Relaxed structures from a DFT study of W on Si's site in SiC (P63mc); 4H polytype, on the hexagonal site of Si

They can include metastable forms, forms that only their symmetry keeps from distorting, and reference structures, such as a clean host or a free molecule. Many lattices were held, and may come from another functional. Learned potentials proposed many of the starting structures, and made any amorphous part.

A supercell with the defect (80 C, 79 Si and 1 W atoms, charge -1, net moment 3 μB), relaxed in HSE06:
160
Lattice="-6.1558 10.6622 0 7.6948 -2.6655 -10.0772 -12.3116 -5.3311 0" pbc="T T T"
Si -0.004 -5.334 -10.076
Si -1.539 -2.673 -10.073
Si -3.081 -0.003 -10.075
Si -0.001 -0.005 -10.075
Si -4.622 2.668 -10.073
Si -1.542 2.666 -10.074
C -6.188 -5.326 -8.192
C -3.218 -5.265 -8.245
C -7.696 -2.666 -8.188
C -1.539 -2.669 -8.181
C 4.62 -2.663 -8.188
C -4.63 -2.649 -8.192
C 1.559 -2.638 -8.189
C -9.243 -0.029 -8.189
C -6.148 -0.019 -8.191
C -3.077 0 -8.185
C -0.004 -0.002 -8.185
C 3.073 0.007 -8.188
C -7.708 2.512 -8.242
C -10.772 2.665 -8.187
C -4.619 2.669 -8.18
C -1.538 2.666 -8.184
C 1.534 2.656 -8.187
C -3.042 5.336 -8.189
C 0.011 5.33 -8.187
C -6.016 5.414 -8.223
Si -4.658 -6.21 -7.562
Si -6.159 -3.553 -7.56
Si -3.102 -3.539 -7.555
Si 0.031 -3.531 -7.552
Si -7.694 -0.892 -7.559
Si -4.619 -0.89 -7.56
Si -1.543 -0.892 -7.557
Si 1.542 -0.878 -7.559
Si 4.604 -0.887 -7.56
Si -9.246 1.737 -7.56
Si -6.155 1.75 -7.553
Si -3.082 1.776 -7.558
Si -0.004 1.772 -7.558
Si 3.078 1.779 -7.559
W -7.699 4.439 -7.598
Si -1.524 4.444 -7.559
Si 1.538 4.429 -7.56
Si -4.582 4.459 -7.551
Si -3.073 7.11 -7.558
Si 0.004 7.109 -7.56
C -7.698 -6.22 -5.664
C -9.236 -3.554 -5.664
C -6.158 -3.555 -5.663
C -3.082 -3.556 -5.658
C -10.774 -0.892 -5.664
C -7.696 -0.89 -5.663
C -4.62 -0.891 -5.662
C -1.543 -0.892 -5.661
C 1.537 -0.888 -5.662
C -12.312 1.777 -5.665
C -9.236 1.774 -5.66
C -6.159 1.774 -5.657
C -3.083 1.775 -5.662
C -0.004 1.774 -5.663
C -10.776 4.442 -5.661
C -4.613 4.445 -5.654
C -1.537 4.442 -5.662
C -6.154 7.109 -5.656
C -3.078 7.108 -5.662
C -7.686 4.446 -5.507
Si -6.155 -5.332 -5.04
Si -7.695 -2.666 -5.039
Si -4.617 -2.668 -5.039
Si -1.539 -2.671 -5.038
Si -9.234 0.001 -5.04
Si -6.157 0 -5.039
Si -3.081 -0.001 -5.04
Si -0.004 -0.003 -5.041
Si 3.076 0.001 -5.039
Si -10.77 2.667 -5.039
Si -7.693 2.667 -5.015
Si -4.622 2.668 -5.038
Si -1.543 2.664 -5.042
Si 1.537 2.664 -5.039
Si -9.23 5.331 -5.016
Si -6.153 5.332 -5.012
Si -3.077 5.332 -5.037
Si 0.002 5.333 -5.043
Si -4.618 7.996 -5.038
Si -1.537 7.997 -5.042
C -9.234 -5.331 -3.152
C -10.775 -2.666 -3.153
C -7.693 -2.665 -3.151
C -4.615 -2.667 -3.151
C -12.309 0.004 -3.157
C -9.233 -0.001 -3.151
C -6.156 0.001 -3.15
C -0.003 -0.002 -3.155
C -13.846 2.665 -3.156
C -1.543 2.664 -3.156
C -12.312 5.331 -3.151
C -4.615 7.997 -3.151
C -3.079 0 -3.149
C -10.772 2.666 -3.146
C -7.696 2.651 -3.124
C -4.618 2.666 -3.147
C -9.246 5.338 -3.124
C -6.14 5.34 -3.12
C -3.074 5.333 -3.148
C -7.694 7.996 -3.146
Si -10.776 -4.445 -2.522
Si -7.692 -4.443 -2.518
Si -12.317 -1.772 -2.527
Si -9.234 -1.775 -2.519
Si -6.149 -1.774 -2.522
Si -3.076 -1.777 -2.519
Si -13.847 0.89 -2.521
Si -10.77 0.889 -2.518
Si -7.694 0.882 -2.508
Si -4.616 0.89 -2.519
Si -1.538 0.889 -2.52
Si -15.386 3.549 -2.525
Si -12.31 3.556 -2.518
Si -9.232 3.555 -2.512
Si -6.156 3.556 -2.513
Si -3.077 3.556 -2.52
Si -10.777 6.223 -2.508
Si -7.692 6.219 -2.513
Si -4.609 6.224 -2.507
Si -6.153 8.885 -2.519
C -10.783 -4.449 -0.638
C -12.321 -1.769 -0.649
C -9.235 -1.771 -0.631
C -6.144 -1.772 -0.642
C -13.849 0.889 -0.628
C -10.77 0.888 -0.622
C -7.693 0.883 -0.613
C -4.613 0.891 -0.623
C -1.536 0.889 -0.624
C -15.384 3.543 -0.647
C -12.309 3.555 -0.621
C -9.234 3.553 -0.615
C -6.156 3.552 -0.617
C -3.079 3.555 -0.625
C -13.845 6.215 -0.629
C -10.775 6.223 -0.613
C -7.693 6.22 -0.616
C -4.611 6.22 -0.615
C -9.227 8.886 -0.623
C -6.151 8.884 -0.622
Si -12.307 -5.33 -0.001
Si -10.771 -2.675 -0.009
Si -15.386 0 -0.001
Si -12.314 -0.004 -0.007
Si -6.152 -0.004 -0.001
Si -3.075 0.001 -0.002
Si -16.92 2.667 -0.003
Si -13.853 2.665 -0.007
Si -4.617 2.666 -0.001
Si -1.536 2.669 -0.007
Si -15.397 5.337 -0.007
Si -6.154 5.33 0
Si -10.772 8 -0.001
Si -7.689 7.996 0

A supercell with the defect (80 C, 79 Si and 1 W atoms, charge -1, net moment 1 μB), relaxed in HSE06:
160
Lattice="-6.1558 10.6622 0 7.6948 -2.6655 -10.0772 -12.3116 -5.3311 0" pbc="T T T"
Si 0.001 -0.001 -10.073
Si -4.617 -2.665 -10.038
C -6.158 -5.348 -8.2
C -3.074 -5.346 -8.207
C -7.715 -2.659 -8.204
C -1.523 -2.663 -8.203
C 1.546 -2.665 -8.19
C 4.619 -2.67 -8.191
C -9.234 0 -8.188
C -6.172 0.012 -8.209
C -3.065 0.011 -8.201
C -0.001 -0.002 -8.184
C 3.079 0 -8.185
C -10.77 2.668 -8.187
C -7.697 2.664 -8.195
C -4.617 2.665 -8.186
C -1.536 2.67 -8.189
C 1.532 2.666 -8.19
C -6.154 5.33 -8.186
C -3.076 5.329 -8.191
C 0.003 5.332 -8.188
C -4.629 -2.664 -8.113
Si -4.616 -6.212 -7.556
Si -3.038 -3.577 -7.559
Si 0.008 -3.554 -7.557
Si -7.693 -0.891 -7.558
Si -1.55 -0.897 -7.554
Si 1.538 -0.89 -7.558
Si 4.616 -0.898 -7.555
Si -4.617 -0.834 -7.559
Si -9.234 1.776 -7.56
Si -6.163 1.778 -7.559
Si -3.074 1.783 -7.555
Si -0.005 1.776 -7.558
Si 3.068 1.78 -7.557
Si -7.696 4.436 -7.56
Si -4.616 4.441 -7.559
Si -1.537 4.445 -7.559
Si 1.538 4.442 -7.559
Si -3.075 7.104 -7.56
Si 0.003 7.109 -7.559
Si -6.208 -3.584 -7.549
C -7.716 -6.255 -5.664
C -6.341 -3.651 -5.717
C -2.87 -3.684 -5.725
C -9.281 -3.555 -5.664
C -10.78 -0.89 -5.661
C -7.702 -0.892 -5.659
C -1.551 -0.893 -5.66
C 1.533 -0.892 -5.663
C -4.634 -0.662 -5.727
C -12.31 1.776 -5.661
C -9.24 1.774 -5.662
C -6.175 1.803 -5.664
C -3.062 1.811 -5.662
C -0.016 1.777 -5.661
C -10.779 4.444 -5.659
C -7.68 4.412 -5.664
C -4.614 4.442 -5.662
C -1.534 4.453 -5.661
C -6.114 7.107 -5.663
C -3.071 7.098 -5.663
W -4.55 -2.658 -5.355
Si -6.19 -5.347 -5.033
Si -7.737 -2.682 -5.03
Si -1.49 -2.675 -5.025
Si -12.31 0.005 -5.038
Si -9.238 -0.002 -5.039
Si -6.18 0.04 -5.025
Si -3.075 0.039 -5.029
Si -0.008 -0.002 -5.041
Si 3.072 -0.001 -5.045
Si -10.775 2.667 -5.038
Si -7.699 2.662 -5.037
Si -4.62 2.668 -5.043
Si -1.537 2.682 -5.037
Si 1.518 2.665 -5.038
Si -9.209 5.286 -5.022
Si -6.153 5.329 -5.044
Si -3.078 5.329 -5.039
Si -4.598 7.995 -5.04
Si -1.542 7.983 -5.038
C -9.234 -5.33 -3.154
C -4.609 -2.664 -3.164
C -0.001 0.001 -3.151
C -4.619 2.667 -3.15
C -6.156 5.331 -3.151
C -4.613 7.998 -3.15
C -10.779 -2.662 -3.145
C -7.703 -2.664 -3.144
C -12.311 0.003 -3.146
C -9.237 0.002 -3.145
C -6.163 0.006 -3.139
C -3.076 0.011 -3.145
C -13.85 2.661 -3.145
C -10.773 2.664 -3.145
C -7.698 2.664 -3.146
C -1.536 2.672 -3.143
C -12.318 5.326 -3.147
C -9.232 5.322 -3.138
C -3.077 5.332 -3.146
C -7.684 7.996 -3.141
Si -10.773 -4.442 -2.525
Si -7.693 -4.439 -2.523
Si -12.311 -1.77 -2.509
Si -9.233 -1.776 -2.516
Si -6.136 -1.791 -2.542
Si -3.093 -1.783 -2.542
Si -13.847 0.887 -2.511
Si -10.774 0.889 -2.512
Si -7.695 0.89 -2.514
Si -4.618 0.888 -2.52
Si -1.539 0.891 -2.518
Si -15.388 3.557 -2.523
Si -12.31 3.557 -2.517
Si -9.233 3.554 -2.512
Si -6.157 3.554 -2.521
Si -3.079 3.554 -2.518
Si -10.777 6.243 -2.542
Si -7.696 6.221 -2.52
Si -4.618 6.222 -2.523
Si -6.153 8.886 -2.517
C -10.771 -4.445 -0.632
C -12.309 -1.77 -0.609
C -9.233 -1.776 -0.623
C -6.154 -1.775 -0.627
C -13.847 0.886 -0.61
C -10.774 0.887 -0.61
C -7.692 0.892 -0.622
C -4.613 0.889 -0.622
C -1.533 0.888 -0.626
C -15.391 3.556 -0.632
C -12.31 3.553 -0.623
C -9.229 3.553 -0.621
C -6.154 3.555 -0.622
C -3.077 3.554 -0.623
C -13.849 6.22 -0.623
C -10.77 6.216 -0.625
C -7.693 6.221 -0.623
C -4.619 6.222 -0.629
C -9.223 8.888 -0.625
C -6.151 8.887 -0.621
Si -12.309 -5.331 0
Si -10.77 -2.672 -0.006
Si -7.691 -2.664 -0.003
Si -9.227 0.001 -0.002
Si -6.153 -0.004 -0.004
Si -3.074 -0.005 -0.005
Si -13.856 2.67 -0.006
Si -10.768 2.669 -0.002
Si -4.616 2.664 0.001
Si -1.538 2.661 -0.001
Si -15.39 5.33 -0.005
Si -12.308 5.332 -0.002
Si -9.235 5.333 -0.004
Si -6.158 5.332 -0.002
Si -3.085 5.332 -0.003
Si -10.768 7.996 -0.012
Si -7.695 7.999 -0.004
Si -4.616 7.997 -0.001
